Relaxed structures: P63/mmc Tl(0001) on P42/mnm Ti2N(110)

4 cells of Tl(0001) on 2 of Ti2N(110), with [1-100] along [001]; the film is strained by −0.2% and −0.3% in the plane and +0.5% along its normal. The learned potential PET-MAD placed the film on the substrate, for up to three pairs of terminations. DFT then relaxed up to 6 Å on each side of the interface, with the rest of the substrate held and the rest of the film rigid, and the same atoms of each slab alone.

The interface (16 N, 32 Ti and 20 Tl atoms), relaxed in r2SCAN+rVV10:
68
Lattice="6.0471 0 0 0 6.9766 0 0 0 38.4" pbc="T T F"
N 3.022 6.972 6.549
N 6.045 6.972 6.549
Ti 1.511 1.412 6.768
Ti 4.535 1.412 6.768
N 1.51 3.483 6.751
N 4.534 3.483 6.751
Ti 1.512 5.556 6.768
Ti 4.536 5.556 6.768
Ti 0 3.485 8.018
Ti 3.024 3.485 8.018
Ti 0 6.972 8.709
Ti 3.023 6.972 8.709
Ti 1.512 2.065 10.123
Ti 4.535 2.065 10.123
N 3.023 3.486 10.101
N 6.046 3.486 10.101
Ti 1.511 4.904 10.125
Ti 4.535 4.904 10.125
N 1.512 6.972 10.131
N 4.535 6.972 10.131
Ti 0 0 11.52
Ti 3.024 0 11.52
Ti 0 3.488 12.17
Ti 3.024 3.488 12.17
N 0 0 13.589
N 3.024 0 13.589
Ti 1.512 1.419 13.589
Ti 4.535 1.419 13.589
N 1.512 3.488 13.589
N 4.535 3.488 13.589
Ti 1.512 5.558 13.589
Ti 4.535 5.558 13.589
Ti 0.001 3.464 15.003
Ti 3.024 3.464 15.003
Ti 0.001 0.049 15.659
Ti 3.025 0.05 15.657
N 0.002 3.511 17.039
N 3.026 3.512 17.04
Ti 1.513 4.933 16.96
Ti 4.538 4.933 16.958
N 1.512 0.019 17.122
N 4.537 0.021 17.119
Ti 1.515 2.1 17.105
Ti 4.536 2.102 17.104
Ti 3.026 6.899 18.466
Ti 6.046 6.894 18.474
Ti 0.002 3.721 19.045
Ti 3.032 3.73 19.046
Tl 1.519 1.685 20.41
Tl 4.54 1.686 20.406
Tl 1.523 5.55 20.779
Tl 4.545 5.563 20.785
Tl 0.062 3.405 23.09
Tl 3.074 1.673 23.383
Tl 0.058 6.959 23.386
Tl 3.071 5.172 23.593
Tl 5.04 1.679 26.157
Tl 2.017 3.423 26.157
Tl 5.04 5.168 26.157
Tl 2.017 6.912 26.157
Tl 3.025 1.675 28.926
Tl 0.002 3.419 28.926
Tl 3.025 5.163 28.926
Tl 0.002 6.907 28.926
Tl 5.039 1.676 31.742
Tl 2.016 3.42 31.742
Tl 5.039 5.164 31.742
Tl 2.016 6.908 31.742

The slab of P42/mnm Ti2N(110) alone (16 N and 32 Ti atoms), relaxed in r2SCAN+rVV10:
48
Lattice="6.0471 0 0 0 6.9766 0 0 0 25.6" pbc="T T F"
N 3.022 6.972 6.587
N 6.045 6.972 6.587
Ti 1.511 1.412 6.805
Ti 4.535 1.412 6.805
N 1.51 3.483 6.788
N 4.534 3.483 6.788
Ti 1.512 5.556 6.805
Ti 4.536 5.556 6.805
Ti 0 3.485 8.056
Ti 3.024 3.485 8.056
Ti 0 6.972 8.746
Ti 3.023 6.972 8.746
N 3.023 3.486 10.138
N 6.046 3.486 10.138
Ti 1.512 2.065 10.16
Ti 4.535 2.065 10.16
Ti 1.511 4.904 10.162
Ti 4.535 4.904 10.162
N 1.512 6.972 10.169
N 4.535 6.972 10.169
Ti 0 0 11.557
Ti 3.024 0 11.557
Ti 0 3.488 12.207
Ti 3.024 3.488 12.207
N 0 0 13.626
N 3.024 0 13.626
Ti 1.512 1.419 13.626
Ti 4.535 1.419 13.626
N 1.512 3.488 13.626
N 4.535 3.488 13.626
Ti 1.512 5.558 13.626
Ti 4.535 5.558 13.626
Ti 0 3.489 15.038
Ti 3.024 3.487 15.038
Ti 0 0.001 15.703
Ti 3.024 0.001 15.703
Ti 1.51 2.062 17.107
Ti 4.537 2.063 17.106
N 0 3.491 17.053
N 3.023 3.489 17.053
Ti 1.514 4.916 17.1
Ti 4.534 4.915 17.099
N 1.512 0 17.188
N 4.536 0 17.188
Ti 0.001 0.003 18.493
Ti 3.024 6.974 18.493
Ti 3.026 3.481 18.999
Ti 6.044 3.52 18.999

The strained slab of P63/mmc Tl(0001) alone (20 Tl atoms), relaxed in r2SCAN+rVV10:
20
Lattice="6.0471 0 0 0 6.9766 0 0 0 25.6" pbc="T T F"
Tl 1.288 1.587 7.224
Tl 4.314 3.372 7.23
Tl 1.291 5.073 7.215
Tl 4.317 6.864 7.23
Tl 3.302 1.608 10.036
Tl 0.28 3.34 10.033
Tl 3.301 5.097 10.038
Tl 0.282 6.824 10.033
Tl 5.305 1.638 12.799
Tl 2.282 3.382 12.799
Tl 5.305 5.126 12.799
Tl 2.282 6.871 12.799
Tl 3.291 1.634 15.569
Tl 0.267 3.378 15.569
Tl 3.291 5.122 15.569
Tl 0.267 6.866 15.569
Tl 5.304 1.635 18.385
Tl 2.281 3.379 18.385
Tl 5.304 5.123 18.385
Tl 2.281 6.867 18.385

The interface (16 N, 32 Ti and 20 Tl atoms), relaxed in r2SCAN+rVV10:
68
Lattice="6.0471 0 0 0 6.9766 0 0 0 40.32" pbc="T T F"
Ti 0 6.96 7.187
Ti 3.024 6.96 7.187
N 0 3.478 8.461
N 3.023 3.478 8.461
N 1.512 6.969 8.476
N 4.535 6.969 8.476
Ti 1.512 2.092 8.555
Ti 4.535 2.092 8.555
Ti 1.513 4.868 8.558
Ti 4.536 4.868 8.558
Ti 0 6.971 9.917
Ti 3.024 6.971 9.917
Ti 0 3.485 10.588
Ti 3.023 3.485 10.588
Ti 1.512 1.411 11.986
Ti 4.535 1.411 11.986
N 1.512 3.483 11.995
N 4.536 3.483 11.995
Ti 1.512 5.558 11.986
Ti 4.536 5.558 11.986
N 0 6.974 11.982
N 3.024 6.974 11.982
Ti 0 3.488 13.393
Ti 3.024 3.488 13.393
Ti 0 0 14.043
Ti 3.024 0 14.043
N 1.513 0 15.449
N 4.536 -0.001 15.449
Ti 1.513 2.075 15.463
Ti 4.536 2.075 15.464
N 0.001 3.489 15.476
N 3.025 3.488 15.476
Ti 1.513 4.902 15.466
Ti 4.537 4.901 15.464
Ti 0.002 0.002 16.846
Ti 3.026 0.002 16.846
Ti 0.003 3.487 17.556
Ti 3.026 3.484 17.556
Ti 1.514 1.371 18.917
Ti 4.54 1.377 18.895
Ti 1.517 5.597 18.892
Ti 4.538 5.603 18.913
N 1.516 3.482 18.969
N 4.54 3.492 18.969
N 0.003 6.975 18.953
N 3.027 6.976 18.953
Ti 0.007 3.481 20.328
Ti 3.03 3.496 20.328
Tl 4.544 1.445 21.928
Tl 1.516 5.535 21.925
Tl 1.514 1.636 22.064
Tl 4.533 5.345 22.061
Tl 5.916 2.748 24.644
Tl 2.893 4.232 24.64
Tl 3.006 0.764 24.749
Tl 6.029 6.215 24.747
Tl 4.931 0.876 27.489
Tl 1.908 2.62 27.489
Tl 4.931 4.364 27.489
Tl 1.908 6.108 27.489
Tl 2.916 0.871 30.259
Tl 5.94 2.616 30.259
Tl 2.916 4.36 30.259
Tl 5.94 6.104 30.259
Tl 4.93 0.872 33.075
Tl 1.907 2.616 33.075
Tl 4.93 4.361 33.075
Tl 1.907 6.105 33.075

The slab of P42/mnm Ti2N(110) alone (16 N and 32 Ti atoms), relaxed in r2SCAN+rVV10:
48
Lattice="6.0471 0 0 0 6.9766 0 0 0 26.88" pbc="T T F"
Ti 0 6.96 6.909
Ti 3.024 6.96 6.909
N 0 3.478 8.184
N 3.023 3.478 8.184
N 1.512 6.969 8.199
N 4.535 6.969 8.199
Ti 1.512 2.092 8.277
Ti 4.535 2.092 8.277
Ti 1.513 4.868 8.281
Ti 4.536 4.868 8.281
Ti 0 6.971 9.639
Ti 3.024 6.971 9.639
Ti 0 3.485 10.31
Ti 3.023 3.485 10.31
Ti 1.512 1.411 11.709
Ti 4.535 1.411 11.709
N 1.512 3.483 11.717
N 4.536 3.483 11.717
Ti 1.512 5.558 11.709
Ti 4.536 5.558 11.709
N 0 6.974 11.704
N 3.024 6.974 11.704
Ti 0 3.488 13.116
Ti 3.024 3.488 13.116
Ti 0 0 13.766
Ti 3.024 0 13.766
N 1.512 0 15.183
N 4.535 0 15.184
Ti 1.512 2.07 15.177
Ti 4.535 2.07 15.177
N 0 3.488 15.186
N 3.024 3.488 15.186
Ti 1.512 4.906 15.178
Ti 4.535 4.906 15.178
Ti 0 0.001 16.582
Ti 3.024 0.001 16.582
Ti 0 3.487 17.247
Ti 3.024 3.487 17.247
Ti 1.512 1.378 18.66
Ti 4.536 1.378 18.66
N 1.512 3.487 18.656
N 4.536 3.487 18.655
Ti 1.512 5.596 18.658
Ti 4.536 5.596 18.658
N 0 6.976 18.717
N 3.024 6.976 18.716
Ti 0 3.488 19.94
Ti 3.024 3.488 19.94

The interface (16 N, 32 Ti and 20 Tl atoms), relaxed in r2SCAN+rVV10:
68
Lattice="6.0471 0 0 0 6.9766 0 0 0 40.32" pbc="T T F"
Ti 3.019 3.486 7.079
Ti 6.043 3.486 7.079
Ti 3.023 6.971 7.596
Ti 6.046 6.971 7.596
N 1.511 6.974 8.906
N 4.535 6.974 8.906
Ti 1.512 2.069 9.036
Ti 4.536 2.069 9.036
Ti 1.511 4.905 9.041
Ti 4.535 4.905 9.041
N 3.023 3.488 9.064
N 6.046 3.488 9.064
Ti 3.023 0.003 10.397
Ti 6.046 0.003 10.397
Ti 3.023 3.489 11.085
Ti 6.046 3.489 11.085
N 0 0 12.469
N 3.024 0 12.469
Ti 1.512 1.419 12.469
Ti 4.535 1.419 12.469
N 1.512 3.488 12.469
N 4.535 3.488 12.469
Ti 1.512 5.558 12.469
Ti 4.535 5.558 12.469
Ti 0 3.488 13.888
Ti 3.024 3.488 13.888
Ti 0 0 14.539
Ti 3.024 0 14.539
Ti 1.511 2.067 15.927
Ti 4.539 2.067 15.928
Ti 1.512 4.912 15.93
Ti 4.538 4.912 15.931
N 1.512 0.001 15.969
N 4.538 0.001 15.97
N 0.001 3.49 15.955
N 3.025 3.489 15.958
Ti 0.004 0.004 17.395
Ti 3.025 0.004 17.375
Ti 0.004 3.484 18.049
Ti 3.027 3.486 18.056
N 1.512 3.488 19.281
N 4.545 3.49 19.278
N 3.03 0 19.493
Ti 1.533 1.409 19.468
Ti 4.524 1.41 19.464
Ti 1.53 5.569 19.462
Ti 4.527 5.569 19.456
N 0.004 6.976 19.523
Tl 0.004 3.558 21.74
Tl 0.031 0.085 22.189
Tl 3.042 1.896 22.17
Tl 3.041 5.269 22.192
Tl 4.187 3.628 24.836
Tl 4.114 0.151 24.892
Tl 1.178 1.957 24.926
Tl 1.177 5.369 24.945
Tl 0.243 0.171 27.658
Tl 3.267 1.915 27.658
Tl 0.243 3.659 27.658
Tl 3.267 5.404 27.658
Tl 4.275 0.167 30.427
Tl 1.252 1.911 30.427
Tl 4.275 3.655 30.427
Tl 1.252 5.399 30.427
Tl 0.242 0.168 33.243
Tl 3.266 1.912 33.243
Tl 0.242 3.656 33.243
Tl 3.266 5.4 33.243

The slab of P42/mnm Ti2N(110) alone (16 N and 32 Ti atoms), relaxed in r2SCAN+rVV10:
48
Lattice="6.0471 0 0 0 6.9766 0 0 0 25.6" pbc="T T F"
Ti 3.019 3.486 6.584
Ti 6.043 3.486 6.584
Ti 3.023 6.971 7.101
Ti 6.046 6.971 7.101
N 1.511 6.974 8.412
N 4.535 6.974 8.412
Ti 1.512 2.069 8.541
Ti 4.536 2.069 8.541
Ti 1.511 4.905 8.546
Ti 4.535 4.905 8.546
N 3.023 3.488 8.569
N 6.046 3.488 8.569
Ti 3.023 0.003 9.902
Ti 6.046 0.003 9.902
Ti 3.023 3.489 10.59
Ti 6.046 3.489 10.59
N 0 0 11.975
N 3.024 0 11.975
Ti 1.512 1.419 11.975
Ti 4.535 1.419 11.975
N 1.512 3.488 11.975
N 4.535 3.488 11.975
Ti 1.512 5.558 11.975
Ti 4.535 5.558 11.975
Ti 0 3.488 13.394
Ti 3.024 3.488 13.394
Ti 0 0 14.044
Ti 3.024 0 14.044
N 1.512 0 15.459
N 4.535 0 15.459
Ti 1.512 2.067 15.462
Ti 4.535 2.067 15.462
N 0 3.488 15.461
N 3.024 3.488 15.461
Ti 1.512 4.91 15.462
Ti 4.535 4.91 15.462
Ti 0 0 16.889
Ti 3.024 0 16.889
Ti 0 3.488 17.568
Ti 3.024 3.488 17.568
Ti 1.512 1.419 18.838
Ti 4.536 1.419 18.838
Ti 1.512 5.558 18.838
Ti 4.536 5.558 18.838
N 1.512 3.488 18.852
N 4.535 3.488 18.852
N 0 0 19.074
N 3.024 0 19.074
